Relaxed surfaces of NiBaDy2O5 (Immm)

Miller indices refer to the conventional cell with roughly a = 3.8 Å, b = 5.8 Å, c = 11.3 Å. A slab's termination, or an adsorbate's site, needn't be the most stable one. Unless it was free, the lattice is the bulk crystal's, which may come from another functional.

A (112) slab (8 Ba, 16 Dy, 8 Ni and 40 O atoms), relaxed in r2SCAN:
72
Lattice="8.4833 0 0 0.4063 10.4719 0 0 0 26.7939" pbc="T T F"
O 1.441 0.241 7.928
Ba 2.5 2.315 8.247
O 4.189 0.447 8.272
O 8.219 5.848 8.374
O 3.735 7.055 9.028
Dy 3.165 9.376 9.052
O 7.76 2.003 9.229
Dy 7.257 4.137 9.227
Ba 6.759 7.882 9.171
Ni 0.179 0.178 9.303
O 5.094 3.32 9.385
Ni 4.516 5.35 9.379
Dy 5.676 1.111 9.616
Dy 1.508 6.24 9.613
O 1.087 8.348 9.589
O 3.063 4.779 10.437
O 7.567 10.059 10.417
O 0.255 4.407 10.747
O 5.993 5.449 10.707
O 4.725 9.536 10.69
O 1.544 0.127 10.823
Dy 4.607 3.636 11.746
O 5.258 1.492 11.786
Dy 0.67 8.869 11.766
O 1.26 6.674 11.871
Ni 6.371 9.837 11.935
Ba 8.326 2.036 12.006
Ni 1.917 4.603 11.984
Ba 4.154 7.314 12.063
O 7.045 7.82 12.165
Dy 3.2 0.417 12.27
O 2.607 2.605 12.266
Dy 7.609 5.634 12.34
O 6.291 3.919 13.302
O 0.682 4.361 13.415
O 3.527 4.886 13.438
O 2.317 9.09 13.356
O 5.162 9.614 13.379
O 8.036 10.056 13.491
O 2.83 0.899 14.528
Dy 2.238 3.086 14.523
Dy 6.718 8.342 14.454
O 7.282 6.155 14.629
Ba 1.69 6.662 14.731
Ba 5.595 1.467 14.788
Ni 3.926 9.373 14.81
Ni 7.956 4.139 14.859
O 4.584 7.301 14.923
O 0.18 2.011 15.008
Dy 5.174 5.106 15.028
Dy 1.236 10.339 15.048
O 3.893 3.377 15.971
O 5.589 9.569 16.047
O 1.119 4.44 16.104
O 8.334 8.526 16.087
O 6.76 3.916 16.377
O 2.781 9.196 16.357
Dy 8.245 2.392 17.178
O 4.757 5.627 17.205
Dy 4.336 7.735 17.181
O 0.344 0.183 17.409
Ni 1.327 8.625 17.415
Ni 5.259 3.326 17.491
O 6.161 1.5 17.565
Ba 7.568 6.093 17.623
Dy 7.07 9.838 17.567
Dy 2.679 4.599 17.742
O 2.109 6.92 17.766
O 6.108 8.128 18.42
Ba 2.938 1.188 18.547
O 1.249 3.056 18.522
O 3.996 3.262 18.866

A (110) slab (8 Ba, 16 Dy, 8 Ni and 40 O atoms), relaxed in r2SCAN with the first 24 atoms held:
72
Lattice="6.6127 0 0 -0.5213 11.7386 0 0 0 28.3821" pbc="T T F"
Dy 2.692 2.046 12.618
O 4.648 3.234 12.618
Dy -0.01 4.422 12.619
Dy 5.738 7.915 12.618
O 1.081 9.103 12.618
Dy 3.036 10.291 12.619
O 4.34 0.495 13.438
O 0.607 2.245 13.438
O 0.773 6.365 13.438
O 3.653 8.115 13.438
Ni 5.182 2.355 14.191
Ba 3.398 5.29 14.191
Ni 1.615 8.224 14.191
Ba -0.169 11.159 14.191
O 3.143 2.465 14.945
O 6.023 4.215 14.944
O 6.189 8.334 14.945
O 2.456 10.084 14.944
Dy 3.76 0.289 15.764
O 5.716 1.477 15.764
Dy 1.058 2.665 15.764
Dy 0.194 6.158 15.764
O 2.149 7.346 15.764
Dy 4.104 8.534 15.764
Ni 6.461 0.43 8.206
Ba 4.928 2.993 8.17
O 1.064 1.782 8.492
O 4.689 0.104 8.575
O 0.679 5.552 8.767
O 4.12 7.813 8.784
O 3.649 4.801 9.18
O 0.13 10.829 9.231
Dy 2.606 0.234 9.536
Dy 5.426 6.274 9.527
Dy 4.757 9.646 9.54
Dy 1.591 3.778 9.554
O 3.377 2.157 10.303
Ba 2.185 7.184 10.329
O 6.119 3.605 10.387
O -0.261 8.159 10.393
O 2.687 9.96 10.368
Ni 4.134 4.063 10.97
Ni 0.579 9.975 10.983
Ba 5.91 1.137 11.277
O 1.893 0.124 11.739
O 2.072 4.152 11.729
O 5.016 5.902 11.725
O 5.172 10.13 11.799
O 1.639 0.514 16.601
O 1.86 4.588 16.576
O 4.721 6.375 16.603
O 4.88 10.535 16.658
Ba 4.436 3.668 17.188
Ba 0.93 9.244 17.279
Ni 2.697 6.568 17.439
Ni 6.159 0.658 17.465
O 4.164 0.813 18.046
O 0.346 2.521 18.038
O 0.616 6.651 17.95
O 3.46 8.439 17.958
Dy 2.02 0.988 18.791
Dy 4.169 10.299 18.834
Dy 1.399 4.484 18.86
Dy 5.217 6.719 18.934
O 3.326 5.579 18.975
O 6.05 11.697 19.376
O 2.09 10.688 19.648
O 2.71 2.802 19.688
O 6.031 4.789 19.745
O 5.748 8.888 19.66
Ni 0.388 10.147 20.1
Ba 5.164 2.506 20.245

A (015) slab (10 Ba, 20 Dy, 10 Ni and 50 O atoms), relaxed in r2SCAN with the first 24 atoms held:
90
Lattice="7.516 0 0 1.8793 15.4432 0 0 0 26.318" pbc="T T F"
O 3.758 3.452 12.12
O 7.516 3.452 12.12
Ba 1.879 8.025 12.107
Ba 5.637 8.025 12.107
O 3.758 12.598 12.095
O 7.516 12.598 12.095
Dy 3.758 1.444 13.133
Dy 7.516 1.444 13.133
O 3.758 6.015 13.127
O 7.516 6.015 13.127
Dy 1.879 4.513 13.185
Dy 5.637 4.513 13.185
O 1.879 10.7 13.159
Ni 3.758 10.7 13.159
O 5.637 10.7 13.159
Ni 7.516 10.7 13.159
O 3.758 15.386 13.191
O 7.516 15.386 13.191
O 1.879 2.505 14.198
O 5.637 2.505 14.198
O 3.758 8.802 14.223
O 7.516 8.802 14.223
Ba 1.879 13.375 14.211
Ba 5.637 13.375 14.211
Ba 7.402 12.663 8.082
O 5.636 8.1 8.15
O 1.947 8.184 8.248
O 7.51 15.41 8.802
Dy 3.85 9.147 8.921
O 5.812 10.775 8.939
O 1.432 10.94 8.904
O 1.876 0.302 8.963
O 3.76 4.677 9.011
O 7.542 4.656 9.004
Dy 5.661 6.145 9.002
Dy 1.901 6.189 9.024
Dy 7.509 9.183 9.018
Ni 1.899 15.37 9.154
Ni 5.606 15.374 9.156
Ba 1.881 2.812 9.938
Ba 5.644 2.778 9.96
O 3.823 7.225 10.105
O 7.511 7.177 10.104
O 1.839 13.644 10.127
O 5.682 13.618 10.097
O 3.8 0.728 10.994
O 7.467 0.746 10.985
O 3.729 10.046 10.981
Dy 1.856 11.523 10.978
Dy 5.614 11.512 11.003
Ni 3.771 5.347 11.072
O 5.647 5.303 11.077
Ni 7.526 5.339 11.067
O 1.893 5.401 11.103
Dy 3.754 14.571 11.087
Dy 7.516 14.602 11.133
O 7.507 9.936 11.158
Ni 1.866 0.611 15.247
O 3.744 0.556 15.215
O 7.506 0.654 15.241
Dy 3.761 6.83 15.231
Dy 7.516 6.798 15.185
O 7.525 11.465 15.16
Ni 5.626 0.619 15.251
O 1.837 5.229 15.324
O 5.685 5.212 15.333
Dy 1.902 9.889 15.315
Dy 5.66 9.877 15.34
O 3.787 11.354 15.337
O 1.834 7.782 16.221
O 5.677 7.757 16.191
O 3.693 14.176 16.213
O 7.521 14.223 16.214
Ba 3.756 3.146 16.38
Ba 7.508 3.18 16.358
Ni 1.91 6.027 17.162
Ni 5.617 6.031 17.165
O 1.876 1.28 17.307
O 5.61 1.301 17.314
Dy 7.523 12.218 17.3
Dy 5.615 15.211 17.294
Dy 9.371 15.256 17.316
O 3.76 5.655 17.355
O 6.084 10.461 17.414
O 1.704 10.626 17.379
Dy 3.666 12.253 17.398
O 7.522 5.991 17.516
O 5.569 13.217 18.07
Ba 7.63 8.737 18.236
O 1.88 13.301 18.168

A (010) slab (8 Ba, 16 Dy, 8 Ni and 40 O atoms), relaxed in r2SCAN:
72
Lattice="7.516 0 0 3.7587 11.3019 0 0 0 27.1769" pbc="T T F"
O 3.758 3.183 8.397
O 7.516 3.183 8.397
O 3.759 8.118 8.397
O 7.517 8.119 8.397
O 1.879 0 9.107
O 5.637 0 9.107
Dy 1.879 2.394 9.178
Dy 5.637 2.394 9.178
Dy 5.638 8.908 9.178
Dy 9.396 8.908 9.178
Ba 3.758 5.651 9.303
Ba 7.516 5.651 9.303
Ni 0 0 9.599
Ni 3.758 0 9.599
O 1.879 4.009 10.7
O 5.637 4.009 10.7
O 5.637 7.293 10.7
O 9.395 7.293 10.7
O 3.758 1.558 10.775
O 7.516 1.558 10.775
O 3.758 9.744 10.775
O 7.516 9.744 10.775
Dy 3.758 3.342 12.127
Dy 7.516 3.342 12.127
Ni 1.879 5.651 12.082
O 3.758 5.651 12.135
Ni 5.637 5.651 12.082
O 7.516 5.651 12.135
Dy 3.759 7.96 12.127
Dy 7.517 7.96 12.127
Ba 1.879 0 12.243
Ba 5.637 0 12.243
O 1.879 3.921 13.442
O 5.637 3.921 13.442
O 5.637 7.381 13.442
O 9.395 7.381 13.442
O 3.758 1.73 13.735
O 7.516 1.73 13.734
O 3.759 9.572 13.734
O 7.517 9.571 13.735
Ba 3.758 5.651 14.934
Ba 7.516 5.651 14.934
O 1.879 0 15.042
O 5.637 0 15.042
Dy 1.879 2.309 15.05
Dy 5.637 2.309 15.05
Dy 5.637 8.993 15.05
Dy 9.395 8.993 15.05
Ni 0 0 15.095
Ni 3.758 0 15.095
O 1.879 4.093 16.402
O 5.637 4.093 16.402
O 5.638 7.209 16.402
O 9.395 7.209 16.402
O 3.758 1.642 16.477
O 7.516 1.642 16.477
O 3.759 9.66 16.477
O 7.517 9.66 16.477
Ni 1.879 5.651 17.578
Ni 5.637 5.651 17.578
Ba 1.879 0 17.874
Ba 5.637 0 17.874
Dy 3.758 3.257 17.998
Dy 7.516 3.257 17.999
Dy 3.758 8.045 17.999
Dy 7.516 8.045 17.998
O 3.758 5.651 18.07
O 7.516 5.651 18.07
O 1.879 2.468 18.78
O 5.637 2.468 18.78
O 5.637 8.834 18.78
O 9.395 8.834 18.78

A (013) slab (8 Ba, 16 Dy, 8 Ni and 40 O atoms), relaxed in r2SCAN with the first 28 atoms held:
72
Lattice="7.516 0 0 1.8793 10.3099 0 0 0 27.7493" pbc="T T F"
O 3.758 2.733 11.706
O 7.516 2.733 11.706
O 3.758 9.389 12.038
O 7.516 9.389 12.038
Dy 3.758 0.561 12.288
Dy 7.516 0.561 12.288
Ba 1.879 7.213 12.626
Ba 5.637 7.213 12.626
Dy 1.879 3.554 12.965
Dy 5.637 3.554 12.965
O 3.758 5.036 13.215
O 7.516 5.036 13.215
O 1.879 1.382 13.547
O 5.637 1.382 13.547
O 1.879 9.617 14.202
Ni 3.758 9.617 14.202
O 5.637 9.617 14.202
Ni 7.516 9.617 14.202
O 3.758 7.542 14.857
O 7.516 7.542 14.857
O 1.879 3.887 15.189
O 5.637 3.887 15.189
Dy 3.758 5.369 15.439
Dy 7.516 5.369 15.439
Ba 3.758 1.711 15.777
Ba 7.516 1.711 15.777
Dy 1.879 8.363 16.116
Dy 5.637 8.363 16.116
O 1.879 0.183 7.976
O 5.637 0.182 7.976
Ni 1.88 10.088 8.063
Ni 5.638 10.087 8.063
O 1.879 8.195 8.734
O 5.637 8.195 8.734
O 3.758 4.603 8.894
O 7.516 4.603 8.894
Dy 1.878 6.017 9.203
Dy 5.636 6.017 9.203
Ba 1.884 2.449 9.426
Ba 5.642 2.449 9.426
Dy 3.758 9.01 9.82
Dy 7.516 9.01 9.82
O 3.758 0.276 10.053
O 7.516 0.276 10.053
O 3.758 6.845 10.471
O 7.516 6.845 10.471
O 1.879 4.839 11.071
Ni 3.758 4.797 11.056
O 5.637 4.839 11.071
Ni 7.516 4.797 11.056
O 3.758 9.844 16.402
O 7.516 9.844 16.402
O 1.878 6.169 16.692
O 5.636 6.169 16.692
Ni 1.878 4.097 17.322
O 3.757 4.127 17.334
Ni 5.636 4.097 17.322
O 7.515 4.127 17.334
O 1.878 2.077 17.877
O 5.636 2.077 17.877
O 1.881 8.529 18.381
O 5.639 8.529 18.381
Dy 3.757 10.258 18.615
Dy 7.515 10.258 18.615
Ba 3.755 6.439 18.817
Ba 7.513 6.439 18.817
Dy 3.757 2.91 19.194
Dy 7.515 2.91 19.194
O 1.879 4.319 19.498
O 5.637 4.319 19.498
O 3.757 0.791 19.56
O 7.515 0.791 19.56

A (011) slab (4 Ba, 8 Dy, 4 Ni and 20 O atoms), relaxed in r2SCAN:
36
Lattice="6.6127 0 0 -2.136 7.206 0 0 0 26.0481" pbc="T T F"
Ba -0.735 5.769 8.108
O 4.482 3.444 8.505
O 3.387 6.798 8.532
Dy 4.252 1.338 9.331
Dy 2.996 4.807 9.549
O 2.225 0.514 9.839
O 0.884 4.318 9.857
Ni -1.041 3.622 10.42
O -1.6 5.422 10.468
Ni 4.391 7.192 10.508
O 5.979 1.782 10.583
O 3.471 3.041 11.012
O 2.537 6.506 11.148
Dy 1.398 2.36 11.467
Dy 0.393 6.012 11.504
O 0.94 0.275 12.36
O -0.131 3.888 12.408
Ba 4.774 1.451 12.999
Ba 3.816 5.014 13.049
O 2.109 2.577 13.64
O 1.038 6.191 13.688
Dy 1.585 0.453 14.544
Dy 0.58 4.106 14.581
O 3.918 7.165 14.9
O 5.119 3.424 15.036
O 2.612 4.683 15.465
Ni 2.063 6.479 15.541
O 3.577 1.043 15.58
Ni 3.019 2.843 15.628
O 1.094 2.148 16.191
O -0.248 5.951 16.209
Dy 5.594 1.658 16.499
Dy 4.338 5.127 16.717
O 4.108 3.021 17.543
O 3.067 6.874 17.516
Ba 2.712 0.696 17.94
